Relaxed structures: amorphous Si72Al17Sc11 oxynitride with 30% N

A learned potential made each cell by melting and quenching, and set its density. DFT then relaxed only the atoms.

A cell of the glass (Al5N15O35Sc4Si22), relaxed in r2SCAN:
81
Lattice="10.0749 0 0 0 10.0749 0 0 0 10.0749" pbc="T T T"
N 0.249 2.556 0.021
O 4.968 4.881 0.129
O 3.019 2.184 0.169
Al 0.943 6.007 0.192
O 7.739 3.867 0.319
Si 0.076 0.871 0.395
N 2.213 4.721 0.474
N 1.57 0.033 0.761
Si 3.662 5.256 1.161
N 6.548 9.627 1.199
O 3.659 6.833 1.268
O 9.201 0.914 1.72
O 0.191 6.454 1.704
Sc 4.764 8.414 1.725
Sc 7.962 4.408 2.423
O 8.736 8.351 2.466
Si 1.93 9.873 2.506
O 9.624 3.436 2.574
O 3.887 4.547 2.627
Si 7.289 9.088 2.592
N 3.579 9.726 2.814
Si 9.777 1.889 2.934
Si 10.023 7.498 2.936
O 1.204 8.518 3.002
O 6.524 3.274 3.072
N 6.114 7.929 3.138
N 1.234 1.208 3.263
O 7.733 5.628 3.853
Si 3.324 4.481 4.123
O 4.915 1.577 4.188
N 7.268 9.929 4.17
Si 4.159 0.137 4.331
O 9.092 1.752 4.38
Si 5.836 2.852 4.434
O 2.404 3.222 4.466
O 2.557 5.812 4.609
N 9.951 6.858 4.599
Si 1.867 1.715 4.748
Si 6.343 8.499 4.709
O 4.737 4.099 5.062
O 2.86 0.529 5.216
Si 7.913 1.036 5.181
Si 8.284 6.318 5.17
O 4.962 9.164 5.296
Si 1.344 6.524 5.499
N 6.958 2.532 5.733
N 7.202 7.513 5.791
O 1.129 1.838 6.218
N 8.383 5.109 6.521
O 8.447 0.342 6.562
N 2.089 7.691 6.557
O 0.875 5.445 6.653
Si 7.407 3.749 6.913
Al 4.431 3.924 6.916
O 3.784 2.335 6.987
Si 2.275 1.971 7.373
O 3.608 5.352 7.532
Si 9.624 5.724 7.563
O 9.417 7.405 7.687
Si 2.959 6.872 7.809
Sc 7.407 8.105 7.767
N 6.012 4.194 7.858
Sc 0.906 8.674 7.896
Al 8.198 0.943 8.145
O 8.351 2.8 8.127
O 1.826 3.255 8.232
O 2.241 0.556 8.311
O 4.335 7.448 8.417
Al 5.326 5.975 8.64
O 6.769 10.06 8.594
O 6.843 6.746 8.898
O 1.754 7.135 9.025
O 9.48 0.189 9.127
N 9.782 5.097 9.119
Si 9.106 3.62 9.514
Al 6.105 3.6 9.672
Si 2.878 0.612 9.881
O 5.873 1.956 9.936
Si 1.839 3.263 9.855
O 4.307 9.93 9.949
Si 5.935 0.366 10.001

A cell of the glass (Al6N15O35Sc3Si22), relaxed in r2SCAN:
81
Lattice="10.063 0 0 0 10.063 0 0 0 10.063" pbc="T T T"
O 2.223 4.973 0.018
O 8.801 1.356 0.129
Si 3.36 3.808 0.202
Si 8 8.435 0.237
O 3.91 9.761 0.193
Al 5.412 8.78 0.446
Si 2.932 0.946 0.695
O 6.778 2.769 0.673
O 6.186 5.347 0.74
N 1.305 0.364 0.798
O 7.015 9.702 0.778
Sc 2.451 8.465 1.432
Al 7.433 1.261 1.455
Si 5.933 3.926 1.495
O 8.578 7.708 1.607
N 4.187 3.738 1.687
O 4.603 7.814 1.695
N 3.451 1.071 2.439
O 6.151 0.946 2.703
O 8.657 1.804 2.724
Sc 0.748 1.156 2.801
Si 3.31 2.824 2.849
O 1.692 2.878 2.792
O 1.14 9.047 2.891
N 6.643 3.85 3.074
Al 5.368 7.292 3.199
Si 8.689 7.286 3.166
O 9.824 6.083 3.279
Si 4.816 0.582 3.453
Si 8.031 2.966 3.725
O 7.105 7.126 3.743
O 4.764 5.826 3.873
O 4.853 8.921 3.942
O 9.363 3.795 4.152
Si 5.418 4.392 4.23
N 4.139 3.163 4.271
N 9.107 8.353 4.422
Si 0.659 8.786 4.415
Si 0.143 5.107 4.576
O 0.752 0.244 5.043
O 1.689 4.664 5.026
O 1.837 7.806 4.987
N 4.664 0.892 5.177
O 7.601 2.333 5.178
O 6.386 4.564 5.548
Al 7.701 7.89 5.532
Si 4.993 9.347 5.611
Si 3.8 2.281 5.778
O 9.748 5.88 5.888
O 6.48 9.006 5.992
Si 7.273 3.424 6.343
Si 2.497 4.751 6.451
Si 2.456 7.787 6.497
O 3.891 8.56 6.47
Al 1.273 0.311 6.749
N 2.516 1.629 6.663
N 3.938 3.852 6.652
O 2.748 6.265 6.923
O 8.653 4.054 7.019
O 7.873 6.942 6.958
Si 8.887 5.753 7.356
N 1.357 8.648 7.457
N 6.422 2.988 7.704
O 1.556 4.093 7.712
Si 5.162 4.13 7.817
O 5.54 5.724 8.052
Al 1.888 2.356 8.201
O 0.524 1.119 8.263
N 0.14 6.239 8.462
Si 0.617 7.852 8.802
O 7.921 5.31 8.933
Sc 8.114 3.215 9.137
Si 0.907 4.882 9.115
O 4.595 3.943 9.298
Si 6.52 6.049 9.318
N 9.401 8.919 9.399
O 10.009 3.704 9.581
N 6.63 7.69 9.627
Si 10.059 0.439 9.72
N 2.746 2.306 9.811
O 1.689 7.653 10.014

A cell of the glass (Al5N15O35Sc4Si22), relaxed in r2SCAN:
81
Lattice="10.0749 0 0 0 10.0749 0 0 0 10.0749" pbc="T T T"
Si 7.864 6.063 0.057
Si 8.298 3.011 0.266
Si 9.518 8.414 0.254
N 7.358 4.487 0.467
Al 5.364 8.232 0.528
Si 5.626 4.319 0.81
Al 6.166 1.166 0.945
N 8.574 7.212 1.114
O 1.697 3.437 1.226
O 9.623 9.669 1.201
O 2.624 8.928 1.323
O 5.292 2.759 1.414
O 8.842 2.594 1.878
N 5.116 5.118 2.243
Al 9.679 0.802 2.413
O 0.845 6.837 2.385
N 5.225 7.975 2.373
O 6.499 0.384 2.453
N 1.405 1.116 2.474
Si 9.298 6.752 2.591
Si 1.705 2.746 2.692
Si 2.429 9.885 2.677
O 8.863 5.208 2.807
O 3.957 0.334 3
Al 4.607 3.5 2.993
Si 5.356 9.524 3.14
Si 9.057 3.66 3.173
Si 4.844 6.498 3.27
O 3.036 3.088 3.467
O 0.494 3.391 3.61
Si 1.845 7.185 3.635
O 8.885 7.659 3.899
N 1.91 8.87 3.936
O 8.993 0.686 3.955
N 3.275 6.388 3.987
O 7.958 3.33 4.264
O 5.329 2.993 4.495
O 5.905 6.394 4.594
O 5.703 9.605 4.717
O 0.836 6.605 4.902
Sc 7.654 0.083 5.089
Si 6.729 3.188 5.279
Si 9.501 7.372 5.443
Al 1.719 9.251 5.724
Sc 4.541 1.255 5.857
O 6.775 1.752 6.005
Si 6.62 6.077 6.006
Sc 2.541 6.076 6.124
O 8.13 6.734 6.116
O 6.774 4.477 6.24
N 10.044 8.775 6.264
O 2.397 0.753 6.399
O 2.941 8.129 6.6
O 7.942 0.043 7.103
O 3.458 4.738 7.181
O 0.877 6.244 7.25
O 5.044 9.659 7.232
O 5.658 6.53 7.285
N 4.732 2.239 7.574
Si 9.361 9.587 7.621
Si 3.812 8.845 7.821
Si 1.952 1.052 8.025
O 0.344 0.695 8.058
Sc 6.379 0.972 8.162
Si 3.83 3.501 8.194
N 2.269 2.651 8.674
Si 5.015 6.19 8.754
Si 0.519 6.253 8.788
N 2.713 9.766 8.774
O 8.965 5.969 8.944
O 8.789 8.791 8.934
N 3.985 7.624 9.182
N 4.729 4.608 9.385
O 1.406 5.105 9.487
O 9.728 3.186 9.597
N 0.91 7.701 9.686
N 7.316 1.816 9.79
Si 1.24 3.528 9.759
O 6.318 6.788 9.786
Si 2.399 8.487 9.87
O 5.594 9.863 10.047

A cell of the glass (Al5N14O33Sc3Si21), relaxed in r2SCAN:
76
Lattice="9.8657 0 0 0 9.8657 0 0 0 9.8657" pbc="T T T"
Si 0.122 2.132 0.077
Si 0.962 7.643 0.218
Si 7.674 7.004 0.295
O 3.717 1.175 0.434
O 7.476 5.361 0.449
O 4.358 8.497 0.362
O 9.18 0.895 0.758
O 5.551 3.506 0.827
Si 3.219 9.557 0.849
O 2.957 5.205 0.904
O 6.525 0.936 1.119
Al 5.087 1.819 1.267
O 0.823 2.875 1.345
Si 6.905 4.259 1.502
O 1.484 7.337 1.681
O 7.423 7.65 1.704
Si 7.939 1.225 1.821
N 8.053 3.035 2.072
O 0.038 5.152 2.132
Al 1.659 5.715 2.133
Sc 4.204 4.258 2.369
Si 9.648 3.602 2.464
O 3.166 9.558 2.483
N 6.008 5.067 2.746
O 4.561 2.352 2.93
Al 7.119 8.48 3.143
N 8.059 0.193 3.165
O 5.407 8.552 3.43
N 2.55 5.191 3.722
Si 3.968 9.104 3.839
N 0.299 3.445 4.089
Si 6.274 5.767 4.219
O 7.515 6.974 4.264
O 3.012 7.914 4.479
Al 5.097 1.936 4.575
Si 8.012 0.651 4.79
Si 3.285 6.364 4.802
N 6.895 1.941 4.921
Si 1.366 4.584 4.948
O 4.877 6.179 4.935
N 4.137 0.431 5.09
O 0.153 5.824 5.196
O 9.566 1.026 5.29
N 7.216 4.92 5.353
Si 0.012 2.586 5.55
Si 8.403 6.111 5.451
O 5.055 3.394 5.69
O 7.538 9.239 5.655
Si 6.997 3.322 5.886
O 2.371 5.943 6.093
N 1.497 3.281 6.204
N 8.627 3.139 6.564
Si 3.851 0.186 6.732
O 8.666 6.948 6.805
Sc 0.797 7.091 6.962
O 2.354 9.515 7.073
O 3.683 1.783 7.38
Al 4.717 3.323 7.426
Sc 7.877 8.906 7.572
O 4.818 9.064 7.622
Si 2.227 2.79 7.675
O 6.481 3.215 7.674
O 0.136 8.918 7.734
Si 8.021 2.498 8.001
O 7.792 0.938 8.116
Si 1.333 0.001 8.314
N 3.22 4.054 8.292
N 1.191 1.711 8.592
O 4.272 6.506 8.648
O 1.643 6.491 8.896
N 6.735 7.71 8.922
Si 5.086 7.951 8.878
Si 3.063 5.541 9.131
O 8.867 3.104 9.243
O 9.272 7.354 9.763
N 1.761 9.148 9.798

A cell of the glass (Al5N14O33Sc3Si21), relaxed in r2SCAN:
76
Lattice="9.8657 0 0 0 9.8657 0 0 0 9.8657" pbc="T T T"
O 6.645 1.002 0.159
Si 8.214 7.235 0.42
O 6.557 7.082 0.467
N 3.822 7.891 0.504
O 0.6 3.901 0.628
O 9.449 0.217 1.036
N 6.329 3.504 0.991
Al 2.348 4.68 1.057
Si 2.734 9.099 1.06
Si 5.163 7.301 1.336
Si 6.931 1.973 1.457
N 3.524 3.387 1.669
O 4.806 5.739 1.747
Si 0.135 2.939 1.795
O 8.498 2.321 1.973
Si 5.05 4.135 1.977
N 8.789 7.648 1.997
O 1.521 8.62 2.047
N 3.621 0.474 2.128
O 1.322 1.875 2.054
Si 9.831 9.104 2.248
O 1.735 5.701 2.3
Si 2.901 2.014 2.51
O 5.462 8.367 2.575
O 6.29 1.116 2.67
Si 5.069 0.041 3.009
O 0.149 3.793 3.227
O 7.321 5.654 3.442
O 5.453 3.871 3.532
Si 8.379 6.873 3.463
Si 0.959 5.234 3.596
N 9.619 0.012 3.77
O 2.846 2.354 4.129
O 9.751 6.289 4.144
Sc 9.124 2.094 4.309
Si 6.659 4.503 4.428
O 7.847 8.007 4.491
O 4.947 0.277 4.632
O 7.721 3.344 4.8
O 1.923 4.788 4.796
Si 8.828 9.169 5.05
Si 2.388 3.335 5.346
O 8.13 0.765 5.641
N 5.944 5.242 5.791
O 0.929 2.554 5.896
O 5.772 8.176 5.866
Si 5.111 9.608 6.173
O 9.433 8.498 6.403
N 3.474 3.686 6.582
Si 6.026 6.788 6.602
Si 4.663 4.859 6.878
O 3.685 9.7 6.944
Si 7.812 1.137 7.236
O 7.55 6.715 7.269
N 6.234 0.415 7.368
N 4.537 6.498 7.436
Si 0.485 2.426 7.54
Si 9.027 7.44 7.592
O 0.467 6.479 7.802
N 9.368 1.097 7.943
O 9.641 3.8 7.941
O 7.086 2.536 8.037
Al 2.952 0.654 8.296
O 1.959 2.194 8.254
O 5.111 4.197 8.381
Al 3.332 3.491 8.467
Sc 2.952 7.069 8.604
Si 5.883 1.476 8.666
O 4.294 1.78 8.846
Al 0.432 5.083 8.94
Sc 7 4.418 9.134
N 2.405 5.067 9.145
N 8.813 8.251 9.059
Al 0.059 9.71 9.286
N 1.964 9.461 9.379
O 8.619 5.665 9.766

A cell of the glass (Al5N14O33Sc3Si21), relaxed in r2SCAN:
76
Lattice="9.8657 0 0 0 9.8657 0 0 0 9.8657" pbc="T T T"
O 6.82 2.175 0.285
O 9.259 6.939 0.45
Sc 1.059 5.785 0.78
Sc 5.632 6.317 0.814
O 4.121 5.164 0.969
O 4.415 2.583 1.133
O 9.752 9.273 1.221
N 1.813 3.965 1.435
N 8.962 4.293 1.419
O 7.192 8.463 1.375
Si 8.789 8.035 1.529
Si 3.471 3.846 1.616
Si 3.053 8.344 1.626
O 0.39 1.76 1.802
Si 5.898 2.16 1.766
O 2.017 7.12 1.776
Si 0.363 3.337 2.026
N 4.656 7.86 2.146
Si 0.785 0.268 2.257
N 2.457 9.814 2.29
Si 5.99 8.964 2.407
N 5.561 0.695 2.49
O 6.481 5.867 2.522
O 6.686 3.216 2.664
Al 7.739 4.631 2.817
O 8.988 7.294 2.924
O 3.765 3.539 3.242
Al 5.308 6.762 3.535
Sc 3.557 1.182 3.551
O 9.824 3.619 3.617
O 0.108 0.014 3.696
N 6.426 8.232 4.013
Al 8.121 7.394 4.394
O 7.93 5.471 4.531
Si 3.603 4.402 4.643
O 4.516 5.711 4.594
O 2.051 4.853 4.785
Si 0.93 3.636 4.911
N 4.143 9.683 5.03
N 1.828 2.216 5.051
O 6.675 0.852 5.193
Si 5.796 9.346 5.21
Si 0.042 9.639 5.275
O 8.936 8.372 5.554
N 4.092 3.232 5.833
O 9.218 1.158 5.852
Si 8.124 4.64 5.945
O 1.491 9.252 5.884
Si 7.709 1.582 6.221
N 7.115 3.26 6.18
N 9.727 4.18 6.173
Si 3.024 9.533 6.306
Si 2.674 2.432 6.495
O 6.227 8.547 6.575
Si 5.471 3.449 6.762
O 7.701 5.895 7.007
O 3.047 1.034 7.217
O 5.284 4.999 7.199
O 3.533 8.378 7.323
O 1.89 3.357 7.638
N 7.457 0.906 7.764
Si 0.397 3.993 7.794
Si 6.991 9.125 7.9
Si 6.308 5.875 8.018
O 5.299 2.524 8.087
O 7.992 8.024 8.418
O 0.375 5.492 8.534
O 9.151 3.167 8.62
Al 8.688 6.449 8.742
O 5.33 7.071 8.674
Si 4.372 8.488 8.685
Si 6.182 1.377 8.789
N 5.616 9.632 8.94
N 7.13 5.318 9.373
Al 8.034 3.727 9.833
O 3.295 8.451 9.855
